Relaxed surfaces of PbBiTcO7 (P-3)

Miller indices refer to the conventional cell with roughly a = 5.6 Å, c = 12.2 Å. A slab's termination, or an adsorbate's site, needn't be the most stable one. Unless it was free, the lattice is the bulk crystal's, which may come from another functional.

A (0001) slab (2 Bi, 14 O, 2 Pb and 2 Tc atoms), relaxed in r2SCAN+rVV10:
20
Lattice="5.6148 0 0 -2.8074 4.8625 0 0 0 26.7951" pbc="T T F"
O 2.807 1.621 7.267
Tc 2.807 1.621 8.939
O 1.892 0.273 9.524
O 4.433 1.502 9.524
O 2.098 3.088 9.524
Bi 0 0 11.105
O 3.672 0.008 12.234
O 0.978 1.679 12.234
O 3.772 3.176 12.234
Pb 2.807 1.621 13.419
Pb 0 3.242 13.376
O -0.965 1.687 14.561
O 1.829 3.184 14.561
O -0.864 4.855 14.561
Bi 0 0 15.691
O 0.71 1.775 17.271
O -1.625 3.36 17.271
O 0.915 4.59 17.271
Tc 0 3.242 17.856
O 0 3.242 19.529

A (0001) slab (4 Bi, 28 O, 4 Pb and 4 Tc atoms), relaxed in r2SCAN+rVV10 with the first 22 atoms held:
40
Lattice="5.6148 0 0 -2.8074 4.8625 0 0 0 39.0037" pbc="T T F"
Pb 2.807 1.621 13.417
Pb 0 3.242 13.378
O -0.969 1.691 14.564
O 1.827 3.178 14.564
O -0.858 4.856 14.564
Bi 0 0 15.687
O 0.654 1.755 17.293
O -1.614 3.419 17.293
O 0.96 4.551 17.293
Tc 0 3.242 17.883
O 2.807 1.621 19.439
O 0 3.242 19.565
Tc 2.807 1.621 21.121
O 1.847 0.312 21.711
O 4.421 1.444 21.711
O 2.154 3.107 21.711
Bi 0 0 23.317
O 3.666 0.006 24.439
O 0.98 1.685 24.439
O 3.776 3.171 24.439
Pb 2.807 1.621 25.626
Pb 0 3.242 25.587
O 2.807 1.621 7.267
Tc 2.807 1.621 8.939
O 1.892 0.273 9.524
O 4.433 1.502 9.524
O 2.098 3.088 9.524
Bi 0 0 11.105
O 3.672 0.008 12.234
O 0.978 1.679 12.234
O 3.772 3.176 12.234
O -0.965 1.687 26.769
O 1.829 3.184 26.769
O -0.864 4.855 26.769
Bi 0 0 27.899
O 0.71 1.775 29.48
O -1.625 3.36 29.48
O 0.915 4.59 29.48
Tc 0 3.242 30.065
O 0 3.242 31.737
